Relaxed point defects in Sc7Ir8K15O30 (Cm)

Each is one defect in a periodic cell, named by the atoms that it adds and removes. Nearby atoms may have rearranged, and its site needn't be the most stable one. Unless it was free, the lattice is the bulk crystal's, which may come from another functional.

Sc in place of one O atom (Ir24K45O89Sc22, charge -1, atomic moments summing to 1.9 μB), loosely relaxed in r2SCAN:
180
Lattice="0 -9.6895 0 11.9687 -4.8447 0.0016 -4.3729 0 20.7879" pbc="T T T"
Sc 0.014 -3.231 0.002
O 5.055 -11.322 0.57
O 5.048 -8.093 0.574
O 5.047 -4.862 0.576
O 1.169 -8.08 0.813
O 1.164 -4.852 0.815
O 1.168 -1.621 0.821
K 9.048 -12.929 1.178
K 9.047 -9.701 1.181
K 9.047 -6.47 1.178
Ir 6.057 -9.706 1.42
Ir 6.055 -6.478 1.421
Ir 6.058 -3.248 1.419
O 11.037 -11.316 1.915
O 11.036 -8.081 1.918
O 11.038 -4.853 1.917
O 7.1 -11.322 2.262
O 7.098 -8.091 2.264
O 7.099 -4.863 2.265
K 3.366 -8.094 2.58
K 3.365 -4.86 2.569
K 3.368 -1.627 2.577
Sc 0.249 -8.083 2.742
Sc 0.248 -4.856 2.746
Sc 0.25 -1.628 2.746
O 5.305 -9.706 3.365
O 5.306 -6.475 3.362
O 5.308 -3.245 3.359
O 1.4 -6.467 3.547
O 1.401 -3.248 3.55
O 1.402 -9.704 3.552
K 9.291 -11.32 3.94
K 9.291 -8.087 3.938
K 9.291 -4.859 3.942
Ir 6.313 -11.32 4.212
Ir 6.311 -8.09 4.213
Ir 6.31 -4.86 4.213
O -0.703 -8.091 4.653
O -0.703 -4.86 4.651
O -0.703 -1.628 4.654
O 7.351 -12.936 5.067
O 7.35 -9.704 5.065
O 7.348 -6.474 5.067
K 3.607 -6.472 5.337
K 3.607 -3.249 5.323
K 3.601 -9.705 5.38
Sc 0.485 -9.708 5.479
Sc 0.481 -6.474 5.492
Sc 0.479 -3.25 5.496
O 5.562 -11.319 6.138
O 5.561 -8.086 6.141
O 5.556 -4.858 6.145
O 1.637 -8.07 6.229
O 1.648 -4.856 6.299
O 1.633 -1.665 6.254
K 9.543 -12.932 6.723
K 9.53 -9.704 6.706
K 9.538 -6.48 6.719
Ir 6.547 -12.934 7.016
Ir 6.544 -9.702 7.016
Ir 6.547 -6.471 7.018
O -0.45 -9.713 7.389
O -0.445 -6.463 7.392
O -0.45 -3.257 7.398
O 7.57 -11.317 7.885
O 7.565 -8.088 7.892
O 7.578 -4.858 7.877
K 3.887 -11.374 8.054
K 3.901 -8.052 8.083
K 3.853 -4.85 8.084
Sc 0.805 -8.131 8.207
Sc 0.726 -4.875 8.237
Sc 0.77 -1.608 8.223
O 2.023 -9.725 8.679
O 5.746 -9.7 8.939
O 5.759 -6.455 8.949
O 1.925 -6.481 8.961
O 1.864 -3.251 9.046
O 5.754 -3.252 8.95
K 9.769 -11.311 9.462
K 9.75 -8.101 9.459
K 9.773 -4.853 9.46
Ir 6.735 -11.313 9.813
Ir 6.731 -8.081 9.82
Ir 6.759 -4.852 9.813
O -0.229 -8.076 10.036
O -0.266 -4.867 10.123
O -0.295 -1.668 10.102
O 7.863 -12.916 10.572
O 7.831 -9.699 10.587
O 7.872 -6.476 10.584
K 3.866 -9.758 10.718
Ir 0.767 -9.744 10.848
Ir 0.878 -6.457 10.841
K 3.903 -6.433 10.802
K 3.862 -3.238 10.812
Ir 0.809 -3.263 10.92
O 2.021 -8.124 11.47
O 5.775 -11.316 11.722
O 5.755 -8.062 11.74
O 5.815 -4.829 11.716
O 1.816 -11.332 11.795
O 1.889 -4.834 11.808
K -1.933 -8.054 12.11
K -2.021 -4.771 12.182
K -1.874 -1.57 12.203
Sc 6.968 -12.904 12.507
Sc 6.886 -9.678 12.517
Sc 6.957 -6.451 12.51
O -0.086 -6.225 12.612
O -0.007 -3.287 12.848
Sc 1.297 -8.978 13.17
O 8.104 -4.838 13.339
O 8.043 -11.268 13.363
O 8.07 -8.066 13.351
K 3.985 -11.399 13.596
K 4.067 -4.801 13.579
K 3.981 -7.941 13.7
Ir 0.969 -1.7 13.743
Ir 1.088 -4.839 13.789
Ir 0.137 -7.332 14.221
O 5.999 -12.911 14.437
O 5.932 -9.674 14.435
O 6.003 -6.43 14.44
O 2.203 -9.945 14.731
O 2.164 -3.396 14.776
O 2.353 -6.128 14.87
K -1.669 -3.227 14.944
K -1.716 -9.733 15.038
Sc 7.042 -11.294 15.271
Sc 7.136 -8.045 15.281
K -2.066 -6.272 15.294
Sc 7.169 -4.835 15.274
O 0.255 -4.839 15.746
O 0.27 -1.685 15.735
O 0.141 -8.139 16.023
O 8.246 -12.909 16.129
O 8.192 -9.611 16.146
O 8.297 -6.459 16.111
K 4.212 -9.683 16.441
K 4.216 -3.272 16.423
K 4.266 -6.447 16.5
Ir 1.256 -9.746 16.623
Ir 1.267 -6.449 16.632
Ir 1.259 -3.267 16.624
O 6.177 -11.301 17.212
O 6.195 -8.049 17.23
O 6.222 -4.842 17.215
O 2.295 -11.355 17.496
O 2.264 -8.09 17.5
O 2.276 -4.868 17.515
K -1.455 -4.822 17.816
K -1.456 -1.627 17.752
K -1.536 -8.099 17.898
Sc 7.355 -12.915 18.031
Sc 7.355 -9.667 18.045
Sc 7.386 -6.455 18.041
O 0.458 -9.712 18.547
O 0.429 -6.495 18.562
O 0.447 -3.239 18.566
O -3.445 -9.694 18.869
O -3.454 -6.444 18.853
O -3.437 -3.227 18.868
K 4.435 -11.311 19.199
K 4.431 -8.08 19.209
K 4.439 -4.85 19.207
Ir 1.454 -11.325 19.417
Ir 1.441 -8.099 19.42
Ir 1.436 -4.866 19.422
O 6.427 -12.921 19.965
O 6.422 -9.686 19.975
O 6.432 -6.462 19.966
O 2.488 -9.707 20.273
O 2.474 -6.479 20.271
O 2.481 -3.256 20.27
K -1.238 -9.718 20.574
K -1.247 -6.469 20.588
K -1.247 -3.238 20.577
Sc -4.358 -9.693 20.786
Sc -4.362 -6.46 20.782

Sc in place of one O atom (Ir24K45O89Sc22, charge -3), loosely relaxed in r2SCAN:
180
Lattice="0 -9.6895 0 11.9687 -4.8447 0.0016 -4.3729 0 20.7879" pbc="T T T"
O 5.046 -11.324 0.602
O 5.043 -8.096 0.603
O 5.04 -4.865 0.609
O 1.167 -8.078 0.813
O 1.162 -4.851 0.811
O 1.166 -1.619 0.818
K 9.045 -12.927 1.175
K 9.044 -9.697 1.176
K 9.045 -6.468 1.175
Ir 6.054 -9.71 1.444
Ir 6.053 -6.48 1.444
Ir 6.055 -3.25 1.443
O 11.026 -11.313 1.905
O 11.025 -8.078 1.908
O 11.027 -4.85 1.908
O 7.105 -11.323 2.278
O 7.103 -8.094 2.279
O 7.104 -4.865 2.282
K 3.359 -8.096 2.606
K 3.356 -4.86 2.585
K 3.36 -1.62 2.602
Sc 0.241 -8.077 2.742
Sc 0.242 -4.851 2.744
Sc 0.242 -1.626 2.745
O 5.297 -9.705 3.393
O 5.301 -6.475 3.385
O 5.302 -3.245 3.382
O 1.393 -9.7 3.532
O 1.394 -6.459 3.527
O 1.394 -3.247 3.527
K 9.292 -11.316 3.941
K 9.292 -8.081 3.938
K 9.292 -4.853 3.948
Ir 6.315 -11.32 4.225
Ir 6.315 -8.09 4.227
Ir 6.312 -4.86 4.227
O -0.719 -8.084 4.635
O -0.718 -4.854 4.632
O -0.72 -1.621 4.636
O 7.358 -12.935 5.076
O 7.358 -9.704 5.073
O 7.357 -6.472 5.074
K 3.6 -3.247 5.335
K 3.587 -9.7 5.449
K 3.602 -6.467 5.358
Sc 0.488 -9.703 5.48
Sc 0.477 -6.461 5.498
Sc 0.474 -3.245 5.506
O 5.57 -11.319 6.149
O 5.57 -8.083 6.151
O 1.629 -8.045 6.167
O 5.562 -4.857 6.159
O 1.625 -1.676 6.192
O 1.653 -4.844 6.272
K 9.566 -12.916 6.742
K 9.541 -9.689 6.708
K 9.558 -6.47 6.736
Ir 6.557 -12.933 7.029
Ir 6.552 -9.7 7.029
Ir 6.558 -6.468 7.03
O -0.448 -9.701 7.358
O -0.447 -6.435 7.369
O -0.45 -3.252 7.38
O 7.573 -11.315 7.895
O 7.574 -8.086 7.898
O 7.588 -4.855 7.883
K 3.916 -11.418 8.063
K 3.938 -8.015 8.097
K 3.854 -4.84 8.099
Sc 0.85 -8.145 8.21
Sc 0.798 -1.572 8.24
Sc 0.729 -4.868 8.26
O 2.144 -9.727 8.428
O 5.744 -9.694 8.944
O 1.96 -6.468 8.899
O 5.769 -6.448 8.957
O 5.758 -3.257 8.96
O 1.874 -3.231 9.032
K 9.764 -11.26 9.458
K 9.746 -8.078 9.47
K 9.779 -4.823 9.459
Ir 6.725 -11.31 9.823
Ir 6.731 -8.078 9.83
Ir 6.762 -4.849 9.823
O -0.261 -7.994 9.95
O -0.332 -1.652 10.044
O -0.288 -4.812 10.109
O 7.84 -12.908 10.576
O 7.818 -9.697 10.599
O 7.871 -6.473 10.593
K 3.811 -9.752 10.697
Ir 0.733 -9.672 10.68
Ir 0.877 -6.409 10.797
K 3.883 -6.426 10.815
K 3.827 -3.217 10.845
Ir 0.792 -3.213 10.925
O 1.982 -8.096 11.402
O 5.753 -11.313 11.726
O 5.745 -8.06 11.735
O 5.807 -4.829 11.714
O 1.759 -11.242 11.773
O 1.89 -4.797 11.788
K -1.958 -7.985 12.047
K -2.017 -4.747 12.204
K -1.792 -1.482 12.216
Sc 6.952 -12.908 12.523
Sc 6.862 -9.68 12.527
Sc 6.959 -6.458 12.518
O -0.073 -6.18 12.563
O -0.004 -3.283 12.854
Sc 1.164 -9.108 13.073
O 8.082 -4.839 13.342
O 8.017 -11.263 13.365
O 8.058 -8.068 13.356
K 3.91 -11.445 13.621
K 4.048 -4.871 13.594
K 3.876 -7.995 13.68
Ir 1.102 -4.856 13.783
Ir 0.941 -1.724 13.807
Ir 0.059 -7.442 14.103
O 5.997 -12.92 14.447
O 5.929 -9.68 14.442
O 6.004 -6.445 14.444
O 2.173 -9.933 14.748
O 2.299 -6.27 14.84
O 2.304 -3.57 14.895
K -1.626 -3.241 14.933
K -1.685 -9.749 15.068
Sc 7.055 -11.295 15.266
Sc 7.133 -8.051 15.274
K -2.009 -6.289 15.283
Sc 7.176 -4.84 15.269
O 0.285 -4.878 15.752
O 0.296 -1.721 15.771
O 0.206 -8.128 15.987
O 8.243 -12.909 16.134
O 8.202 -9.621 16.142
O 8.29 -6.47 16.118
K 4.197 -9.689 16.423
K 4.242 -6.433 16.47
K 4.243 -3.258 16.474
Ir 1.264 -9.761 16.636
Ir 1.28 -6.49 16.65
Ir 1.287 -3.306 16.652
O 6.194 -11.293 17.224
O 6.198 -8.053 17.235
O 6.234 -4.847 17.226
O 2.306 -11.379 17.541
O 2.279 -8.114 17.537
O 2.304 -4.879 17.566
K -1.435 -1.639 17.745
K -1.487 -8.105 17.846
K -1.419 -4.834 17.795
Sc 7.375 -12.915 18.025
Sc 7.366 -9.669 18.032
Sc 7.389 -6.457 18.029
O 0.458 -9.722 18.58
O 0.438 -6.501 18.598
O 0.437 -3.245 18.606
O -3.433 -9.692 18.872
O -3.439 -6.447 18.858
O -3.431 -3.229 18.872
K 4.433 -11.307 19.198
K 4.429 -8.079 19.194
K 4.437 -4.854 19.206
Ir 1.453 -11.335 19.439
Ir 1.445 -8.108 19.44
Ir 1.44 -4.875 19.445
O 6.429 -12.92 19.965
O 6.424 -9.685 19.972
O 6.432 -6.462 19.967
O 2.493 -9.717 20.304
O 2.481 -6.488 20.302
O 2.486 -3.26 20.302
K -1.237 -9.716 20.577
K -1.245 -6.474 20.589
K -1.248 -3.242 20.59
Sc -4.357 -9.692 20.78
Sc -4.361 -6.458 20.775
Sc -4.36 -3.23 20.781

Sc in place of one O atom (Ir24K45O89Sc22, charge +2, atomic moments summing to 1 μB), loosely relaxed in r2SCAN:
180
Lattice="0 -9.6895 0 11.9687 -4.8447 0.0016 -4.3729 0 20.7879" pbc="T T T"
O 5.064 -11.338 0.502
O 5.067 -8.087 0.517
O 5.082 -4.896 0.528
O 1.193 -8.089 0.839
O 1.182 -4.848 0.845
O 1.176 -1.624 0.843
K 9.056 -12.978 1.079
K 9.057 -9.679 1.104
K 9.065 -6.479 1.132
Ir 6.046 -9.703 1.342
Ir 6.07 -6.503 1.403
Ir 6.052 -3.276 1.367
O 11.081 -11.318 1.881
O 11.054 -8.082 1.932
O 11.052 -4.851 1.937
O 7.064 -11.325 2.183
O 7.09 -8.134 2.277
O 7.095 -4.886 2.262
K 3.353 -8.065 2.512
K 3.339 -4.917 2.504
K 3.327 -1.664 2.489
Sc 0.281 -8.095 2.743
Sc 0.259 -4.842 2.744
Sc 0.251 -1.618 2.752
O 5.257 -9.673 3.282
O 5.25 -3.357 3.286
O 5.346 -6.511 3.373
K 9.429 -11.398 3.644
O 1.406 -9.693 3.602
O 1.372 -6.461 3.618
O 1.383 -3.251 3.614
K 9.319 -8.018 3.892
K 9.296 -4.886 3.921
Ir 6.226 -11.236 4.034
Ir 6.323 -8.194 4.249
Ir 6.292 -4.891 4.187
O -0.729 -8.086 4.705
O -0.795 -4.863 4.726
O -0.693 -1.612 4.713
O 7.339 -12.899 5
O 7.318 -6.501 5.102
K 3.544 -9.652 5.317
K 3.548 -6.425 5.326
K 3.575 -3.211 5.307
Sc 0.48 -9.693 5.532
Sc 0.439 -6.458 5.541
Sc 0.488 -3.209 5.539
Sc 7.75 -11.044 5.85
O 5.541 -11.228 6.101
O 5.486 -8.014 6.149
O 5.524 -4.804 6.143
O 1.607 -8.059 6.365
O 1.597 -4.842 6.36
O 1.639 -1.609 6.352
K 9.498 -6.45 6.75
K 9.633 -13.069 6.816
K 9.703 -9.478 6.947
Ir 6.48 -6.412 7.044
Ir 6.49 -3.231 7.042
Ir 6.442 -9.503 7.071
O -0.457 -9.704 7.471
O -0.519 -6.455 7.47
O -0.438 -3.176 7.49
O 7.542 -11.221 7.916
O 7.506 -4.809 7.894
O 7.482 -7.992 7.953
K 3.805 -11.26 8.117
K 3.784 -4.829 8.112
K 3.779 -8.039 8.157
Sc 0.701 -8.067 8.312
Sc 0.719 -4.829 8.327
Sc 0.713 -1.598 8.318
O 5.701 -3.201 8.937
O 5.672 -6.413 8.982
O 1.849 -9.666 9.094
O 5.628 -9.66 9.126
O 1.833 -6.446 9.083
O 1.859 -3.223 9.088
K 9.719 -11.298 9.571
K 9.7 -8.032 9.604
K 9.72 -4.846 9.558
Ir 6.692 -4.811 9.841
Ir 6.681 -11.271 9.87
Ir 6.665 -8.033 9.882
O -0.298 -8.071 10.17
O -0.304 -4.832 10.166
O -0.289 -1.608 10.176
O 7.824 -12.893 10.575
O 7.79 -9.662 10.606
O 7.805 -6.415 10.586
K 3.833 -6.449 10.891
K 3.842 -3.218 10.869
Ir 0.796 -9.683 10.967
K 3.803 -9.677 10.952
Ir 0.792 -6.453 10.963
Ir 0.802 -3.225 10.964
O 5.768 -11.299 11.744
O 5.771 -4.829 11.743
O 1.825 -11.303 11.822
O 1.818 -8.062 11.821
O 5.752 -8.059 11.785
O 1.826 -4.842 11.818
K -1.912 -8.074 12.243
K -1.915 -4.846 12.246
K -1.913 -1.606 12.252
Sc 6.948 -12.916 12.542
Sc 6.933 -6.451 12.549
Sc 6.933 -9.675 12.563
O 0.01 -9.69 12.892
O 0.009 -6.46 12.889
O 0.01 -3.231 12.886
O 8.103 -11.295 13.328
O 8.104 -8.065 13.327
O 8.106 -4.837 13.328
K 4 -11.31 13.664
K 3.995 -8.066 13.684
K 3.999 -4.842 13.652
Ir 1.006 -8.076 13.757
Ir 1.007 -4.846 13.756
Ir 1.008 -1.618 13.757
O 6.015 -12.916 14.438
O 6.013 -6.45 14.447
O 6.009 -9.687 14.45
O 2.033 -9.692 14.618
O 2.032 -6.46 14.621
O 2.034 -3.233 14.619
K -1.67 -9.697 14.968
K -1.67 -6.467 14.965
K -1.669 -3.235 14.964
Sc 7.192 -11.304 15.277
Sc 7.191 -8.07 15.282
Sc 7.19 -4.842 15.275
O 0.252 -8.084 15.702
O 0.252 -4.854 15.701
O 0.253 -1.624 15.701
O 8.335 -12.919 16.089
O 8.334 -9.687 16.089
O 8.335 -6.46 16.092
K 4.242 -9.698 16.411
K 4.24 -6.46 16.405
K 4.242 -3.236 16.403
Ir 1.245 -9.7 16.561
Ir 1.243 -6.47 16.563
Ir 1.244 -3.242 16.561
O 6.245 -11.308 17.189
O 6.242 -8.075 17.189
O 6.244 -4.846 17.189
O 2.276 -11.317 17.423
O 2.274 -8.085 17.428
O 2.272 -4.856 17.431
K -1.445 -8.093 17.729
K -1.445 -4.859 17.725
K -1.444 -1.631 17.734
Sc 7.416 -12.924 18.015
Sc 7.416 -9.692 18.017
Sc 7.414 -6.462 18.018
O 0.483 -9.706 18.5
O 0.481 -6.478 18.505
O 0.485 -3.254 18.503
O -3.407 -6.464 18.847
O -3.412 -9.697 18.857
O -3.412 -3.234 18.857
K 4.467 -4.863 19.148
K 4.472 -11.315 19.157
K 4.467 -8.08 19.153
Ir 1.471 -11.327 19.354
Ir 1.469 -8.091 19.36
Ir 1.471 -4.87 19.366
O 6.471 -12.929 19.945
O 6.468 -9.695 19.947
O 6.463 -6.465 19.953
O 2.494 -9.71 20.228
O 2.497 -3.251 20.231
O 2.491 -6.484 20.254
K -1.229 -9.711 20.506
K -1.229 -6.48 20.496
K -1.226 -3.266 20.504
Sc -4.331 -9.698 20.768
Sc -4.325 -6.467 20.76
Sc -4.333 -3.234 20.77

Sc in place of one O atom (Ir24K45O89Sc22, charge -2, atomic moments summing to 1 μB), loosely relaxed in r2SCAN:
180
Lattice="0 -9.6895 0 11.9687 -4.8447 0.0016 -4.3729 0 20.7879" pbc="T T T"
O 5.051 -11.327 0.591
O 5.048 -8.098 0.591
O 5.046 -4.866 0.595
O 1.169 -8.08 0.811
O 1.165 -4.852 0.809
O 1.169 -1.621 0.817
K 9.049 -12.93 1.175
K 9.048 -9.7 1.179
K 9.048 -6.471 1.176
Ir 6.057 -9.712 1.436
Ir 6.056 -6.482 1.434
Ir 6.059 -3.252 1.434
O 11.032 -11.316 1.906
O 11.031 -8.08 1.909
O 11.034 -4.852 1.909
O 7.105 -11.325 2.272
O 7.102 -8.096 2.273
O 7.104 -4.867 2.275
K 3.365 -8.097 2.6
K 3.362 -4.861 2.577
K 3.365 -1.623 2.595
Sc 0.247 -8.079 2.743
Sc 0.246 -4.854 2.745
Sc 0.248 -1.627 2.745
O 5.303 -9.707 3.383
O 5.307 -6.476 3.375
O 5.308 -3.246 3.372
O 1.399 -9.701 3.539
O 1.399 -6.461 3.534
O 1.398 -3.248 3.533
K 9.293 -11.319 3.939
K 9.293 -8.083 3.936
K 9.294 -4.855 3.945
Ir 6.317 -11.321 4.22
Ir 6.315 -8.091 4.222
Ir 6.314 -4.861 4.222
O -0.711 -8.086 4.642
O -0.711 -4.856 4.636
O -0.712 -1.622 4.641
O 7.357 -12.937 5.074
O 7.355 -9.705 5.07
O 7.355 -6.474 5.072
K 3.606 -6.466 5.345
K 3.604 -3.248 5.326
K 3.593 -9.702 5.429
Sc 0.491 -9.703 5.479
Sc 0.479 -6.465 5.497
Sc 0.476 -3.244 5.5
O 5.569 -11.32 6.143
O 5.568 -8.083 6.146
O 1.633 -8.047 6.19
O 5.561 -4.856 6.154
O 1.627 -1.675 6.209
O 1.654 -4.846 6.289
K 9.56 -12.917 6.737
K 9.535 -9.691 6.701
K 9.552 -6.47 6.728
Ir 6.554 -12.933 7.024
Ir 6.548 -9.7 7.023
Ir 6.555 -6.468 7.025
O -0.445 -9.7 7.37
O -0.445 -6.437 7.377
O -0.45 -3.254 7.383
O 7.57 -11.314 7.893
O 7.568 -8.086 7.896
O 7.584 -4.855 7.881
K 3.91 -11.413 8.052
K 3.926 -8.013 8.087
K 3.85 -4.84 8.095
Sc 0.84 -8.144 8.209
Sc 0.722 -4.863 8.247
Sc 0.795 -1.579 8.23
O 2.121 -9.729 8.482
O 5.742 -9.695 8.941
O 1.937 -6.462 8.944
O 5.767 -6.445 8.955
O 5.758 -3.255 8.958
O 1.86 -3.232 9.057
K 9.758 -11.262 9.455
K 9.746 -8.079 9.457
K 9.776 -4.827 9.455
Ir 6.726 -11.309 9.82
Ir 6.729 -8.077 9.825
Ir 6.764 -4.848 9.82
O -0.264 -7.992 9.969
O -0.276 -4.818 10.121
O -0.32 -1.654 10.059
O 7.854 -12.907 10.576
O 7.819 -9.695 10.593
O 7.873 -6.474 10.588
K 3.818 -9.753 10.692
Ir 0.723 -9.67 10.709
Ir 0.868 -6.416 10.821
K 3.889 -6.425 10.811
K 3.833 -3.218 10.837
Ir 0.791 -3.217 10.944
O 1.985 -8.098 11.425
O 5.753 -11.312 11.726
O 5.745 -8.059 11.736
O 5.811 -4.828 11.713
O 1.75 -11.237 11.806
O 1.885 -4.809 11.815
K -1.948 -8.017 12.085
K -2.024 -4.736 12.182
K -1.808 -1.521 12.201
Sc 6.954 -12.905 12.511
Sc 6.865 -9.679 12.519
Sc 6.962 -6.457 12.51
O -0.099 -6.211 12.594
O -0.005 -3.295 12.884
Sc 1.187 -9.109 13.07
O 8.095 -4.835 13.339
O 8.029 -11.266 13.358
O 8.06 -8.069 13.352
K 3.921 -11.433 13.613
K 4.069 -4.855 13.586
K 3.906 -7.981 13.683
Ir 1.105 -4.857 13.806
Ir 0.926 -1.713 13.828
Ir 0.154 -7.369 14.167
O 5.995 -12.917 14.441
O 5.926 -9.679 14.437
O 6.004 -6.441 14.441
O 2.165 -9.928 14.746
O 2.329 -6.215 14.866
O 2.272 -3.548 14.858
K -1.656 -3.228 14.949
K -1.706 -9.74 15.047
Sc 7.044 -11.296 15.264
Sc 7.131 -8.05 15.273
K -2.041 -6.272 15.258
Sc 7.172 -4.839 15.267
O 0.273 -4.866 15.762
O 0.282 -1.714 15.791
O 0.179 -8.151 15.985
O 8.251 -12.907 16.124
O 8.198 -9.619 16.14
O 8.296 -6.464 16.11
K 4.203 -9.69 16.426
K 4.264 -6.445 16.487
K 4.24 -3.269 16.458
Ir 1.261 -9.761 16.64
Ir 1.276 -6.475 16.65
Ir 1.284 -3.299 16.647
O 6.188 -11.298 17.216
O 6.198 -8.054 17.231
O 6.233 -4.845 17.218
O 2.304 -11.37 17.527
O 2.274 -8.106 17.521
O 2.293 -4.899 17.545
K -1.441 -4.834 17.805
K -1.45 -1.637 17.762
K -1.508 -8.105 17.863
Sc 7.371 -12.916 18.025
Sc 7.362 -9.669 18.036
Sc 7.39 -6.457 18.033
O 0.458 -9.724 18.573
O 0.431 -6.504 18.584
O 0.444 -3.247 18.59
O -3.435 -9.694 18.867
O -3.443 -6.448 18.852
O -3.432 -3.23 18.867
K 4.438 -11.311 19.199
K 4.433 -8.083 19.201
K 4.442 -4.855 19.207
Ir 1.455 -11.335 19.435
Ir 1.445 -8.109 19.433
Ir 1.439 -4.878 19.437
O 6.431 -12.922 19.961
O 6.425 -9.688 19.97
O 6.434 -6.463 19.962
O 2.491 -9.715 20.292
O 2.48 -6.489 20.288
O 2.485 -3.266 20.288
K -1.238 -9.717 20.582
K -1.246 -6.475 20.592
K -1.246 -3.243 20.587
Sc -4.355 -9.693 20.782
Sc -4.359 -6.461 20.777
Sc -4.358 -3.232 20.785

Ir in place of one O atom (Ir25K45O89Sc21, charge +1, atomic moments summing to 1.9 μB), loosely relaxed in r2SCAN:
180
Lattice="0 -9.6895 0 11.9687 -4.8447 0.0016 -4.3729 0 20.7879" pbc="T T T"
O 5.075 -11.296 0.52
O 5.076 -8.082 0.52
O 5.058 -4.845 0.5
O 1.19 -8.084 0.825
O 1.187 -4.846 0.818
O 1.19 -1.608 0.826
K 9.058 -12.939 1.117
K 9.057 -6.443 1.117
K 9.071 -9.691 1.188
Ir 6.067 -9.689 1.385
Ir 6.039 -6.448 1.372
Ir 6.039 -3.241 1.372
O 11.083 -11.311 1.9
O 11.084 -8.07 1.901
O 11.05 -4.846 1.937
O 7.072 -11.344 2.247
O 7.072 -8.035 2.248
O 7.062 -4.844 2.256
K 3.348 -8.075 2.51
K 3.303 -4.845 2.479
K 3.347 -1.614 2.51
Sc 0.286 -8.088 2.75
Sc 0.264 -4.847 2.758
Sc 0.287 -1.605 2.751
O 5.291 -9.689 3.324
O 5.206 -6.402 3.287
O 5.206 -3.287 3.287
O 1.425 -9.69 3.585
O 1.403 -6.465 3.596
O 1.403 -3.228 3.596
K 9.438 -11.486 3.814
K 9.439 -7.9 3.815
K 9.282 -4.847 3.954
Ir 6.271 -11.368 4.172
Ir 6.27 -8.01 4.172
Ir 6.242 -4.845 4.194
O -0.661 -8.099 4.701
O -0.674 -4.847 4.693
O -0.661 -1.594 4.701
O 7.285 -12.958 5.06
Ir 7.597 -9.69 5.081
O 7.285 -6.421 5.06
K 3.569 -9.689 5.33
K 3.553 -6.443 5.33
K 3.553 -3.249 5.33
Sc 0.485 -9.691 5.535
Sc 0.481 -6.464 5.533
Sc 0.481 -3.228 5.533
O 5.49 -11.32 6.159
O 5.491 -8.058 6.159
O 5.509 -4.845 6.151
O 1.639 -8.077 6.367
O 1.627 -4.847 6.37
O 1.64 -1.616 6.367
K 9.5 -12.891 6.723
K 9.5 -6.491 6.723
K 9.687 -9.692 6.995
Ir 6.491 -6.455 7.039
Ir 6.49 -3.235 7.038
Ir 6.478 -9.69 7.125
O -0.483 -9.69 7.447
O -0.445 -6.486 7.468
O -0.445 -3.206 7.468
O 7.513 -4.844 7.896
O 7.496 -11.305 7.954
O 7.496 -8.074 7.954
K 3.776 -11.315 8.135
K 3.777 -8.066 8.135
K 3.811 -4.846 8.118
Sc 0.693 -8.08 8.288
Sc 0.729 -4.846 8.31
Sc 0.692 -1.611 8.287
O 5.691 -6.456 8.971
O 5.691 -3.234 8.97
O 1.829 -9.691 9.096
O 5.613 -9.69 9.08
O 1.842 -6.462 9.097
O 1.842 -3.23 9.096
K 9.716 -4.844 9.488
K 9.71 -11.33 9.556
K 9.71 -8.05 9.556
Ir 6.699 -4.845 9.833
Ir 6.673 -11.311 9.866
Ir 6.673 -8.069 9.866
O -0.292 -8.078 10.167
O -0.302 -4.845 10.158
O -0.293 -1.612 10.167
O 7.818 -12.919 10.58
O 7.801 -9.69 10.599
O 7.818 -6.46 10.58
K 3.798 -9.688 10.924
K 3.835 -6.459 10.874
K 3.835 -3.23 10.873
Ir 0.79 -9.69 10.967
Ir 0.791 -6.46 10.963
Ir 0.791 -3.23 10.963
O 5.763 -4.844 11.747
O 1.817 -11.31 11.829
O 5.747 -11.308 11.773
O 1.816 -8.07 11.829
O 5.747 -8.071 11.774
O 1.819 -4.845 11.825
K -1.919 -8.083 12.227
K -1.921 -4.845 12.228
K -1.919 -1.607 12.227
Sc 6.932 -12.919 12.531
Sc 6.926 -9.689 12.541
Sc 6.931 -6.459 12.531
O 0.003 -9.69 12.898
O 0.001 -6.46 12.893
O 0.001 -3.23 12.893
O 8.101 -11.305 13.325
O 8.1 -8.074 13.324
O 8.1 -4.845 13.323
K 3.993 -11.309 13.672
K 3.993 -8.071 13.672
K 3.995 -4.845 13.65
Ir 1 -8.074 13.762
Ir 1 -4.845 13.759
Ir 1 -1.616 13.762
O 6.009 -12.921 14.443
O 6.006 -9.69 14.45
O 6.009 -6.457 14.443
O 2.028 -9.69 14.625
O 2.028 -6.458 14.623
O 2.029 -3.232 14.624
K -1.678 -9.691 14.964
K -1.676 -6.459 14.961
K -1.677 -3.229 14.961
Sc 7.187 -11.305 15.27
Sc 7.185 -8.074 15.269
Sc 7.185 -4.845 15.266
O 0.244 -8.075 15.71
O 0.246 -4.845 15.708
O 0.245 -1.614 15.71
O 8.333 -12.92 16.087
O 8.332 -9.689 16.088
O 8.332 -6.46 16.087
K 4.24 -9.691 16.412
K 4.241 -6.459 16.406
K 4.242 -3.23 16.406
Ir 1.241 -9.689 16.568
Ir 1.242 -6.46 16.566
Ir 1.242 -3.229 16.566
O 6.238 -11.305 17.189
O 6.238 -8.075 17.188
O 6.24 -4.845 17.186
O 2.274 -11.305 17.432
O 2.274 -8.074 17.431
O 2.276 -4.845 17.426
K -1.448 -8.076 17.734
K -1.448 -4.844 17.735
K -1.449 -1.615 17.735
Sc 7.411 -12.92 18.016
Sc 7.411 -9.69 18.018
Sc 7.41 -6.461 18.016
O 0.483 -9.689 18.511
O 0.483 -6.461 18.508
O 0.484 -3.228 18.508
O -3.411 -6.461 18.844
O -3.412 -3.23 18.845
O -3.413 -9.691 18.85
K 4.473 -11.301 19.172
K 4.472 -8.081 19.17
K 4.469 -4.846 19.151
Ir 1.475 -11.303 19.369
Ir 1.475 -8.075 19.369
Ir 1.474 -4.845 19.362
O 6.462 -12.924 19.946
O 6.462 -6.458 19.946
O 6.459 -9.69 19.951
O 2.502 -9.689 20.245
O 2.5 -6.458 20.24
O 2.499 -3.23 20.24
K -1.23 -9.689 20.512
K -1.231 -6.468 20.506
K -1.231 -3.221 20.508
Sc -4.336 -9.69 20.771
Sc -4.331 -6.458 20.773
Sc -4.331 -3.233 20.774
